Relaxed structures: AlAs0.3125P0.6875/In0.1875Al0.8125P on GaP(001)

Each layer is strained to the substrate's lattice, and an alloy is one quasirandom cell.

A superlattice of the two layers (Al44As9In4P39), relaxed in r2SCAN:
96
Lattice="7.6863 0 0 0 7.6863 0 0 0 33.761" pbc="T T T"
Al 3.879 0 0.611
Al 7.65 0.01 0.627
Al 3.846 3.842 0.697
Al 7.684 3.831 0.683
As 1.929 0.01 2.046
P 5.757 0.01 2.028
P 1.922 3.831 2.066
P 5.765 3.832 2.066
Al 5.726 1.908 3.442
Al 5.764 5.777 3.401
Al 1.963 1.957 3.494
Al 1.921 5.727 3.453
P 3.861 1.915 4.892
As 7.671 1.914 4.89
As 3.859 5.77 4.89
As 7.669 5.772 4.891
Al 3.845 0.039 6.332
Al 3.891 3.803 6.3
Al 7.638 3.842 6.337
Al 7.685 0.001 6.369
P 1.929 0.006 7.728
P 5.758 0.005 7.728
As 1.93 3.838 7.73
P 5.755 3.837 7.734
Al 5.766 1.922 9.108
Al 1.925 5.808 9.146
Al 5.76 5.764 9.101
Al 1.919 1.879 9.153
P 3.858 1.913 10.494
P 7.67 1.92 10.503
P 3.858 5.773 10.494
P 7.671 5.767 10.504
Al 3.891 0 11.869
Al 7.636 0.006 11.877
Al 3.846 3.842 11.853
Al 7.683 3.837 11.888
P 1.943 3.833 13.242
P 5.743 3.834 13.246
As 1.925 0.009 13.285
P 5.758 0.009 13.299
Al 5.747 5.745 14.629
Al 5.712 1.942 14.667
Al 1.976 1.979 14.7
Al 1.937 5.706 14.662
P 3.852 1.932 16.129
As 7.678 2.029 16.069
As 7.676 5.655 16.071
As 3.851 5.759 16.134
In 0.002 0.001 17.632
Al 3.844 0.044 17.551
Al 3.852 3.804 17.566
Al 7.677 3.839 17.652
P 1.957 3.836 18.981
P 5.729 3.836 18.997
P 2.057 0.009 19.061
P 5.631 0.009 19.062
Al 1.979 1.938 20.398
Al 5.708 1.934 20.404
Al 1.988 5.75 20.382
Al 5.699 5.754 20.387
P 0.001 1.921 21.647
P 0.002 5.766 21.626
P 3.842 1.931 21.866
P 3.842 5.757 21.861
In 0 3.849 23.235
Al 3.843 3.845 23.244
In 0.001 7.681 23.235
Al 3.842 0 23.251
P 2.03 3.845 24.714
P 5.657 3.845 24.715
P 2.018 7.685 24.734
P 5.668 7.685 24.734
Al 1.972 1.933 26.083
Al 5.715 1.934 26.085
Al 1.972 5.754 26.085
Al 5.714 5.753 26.086
P 0.001 2.015 27.368
P 0.001 5.672 27.368
P 3.842 1.917 27.53
P 3.842 5.769 27.53
Al 0.004 3.843 28.841
In 0 0 28.861
Al 3.84 3.844 28.896
Al 3.843 7.685 28.913
P 5.78 3.845 30.243
P 1.907 3.845 30.258
P 2.006 7.684 30.364
P 5.681 7.684 30.363
Al 1.931 1.946 31.674
Al 5.756 1.955 31.662
Al 1.927 5.74 31.682
Al 5.76 5.731 31.67
P 7.68 1.938 33.029
P 3.849 1.955 33.048
P 7.68 5.747 33.049
P 3.849 5.73 33.052
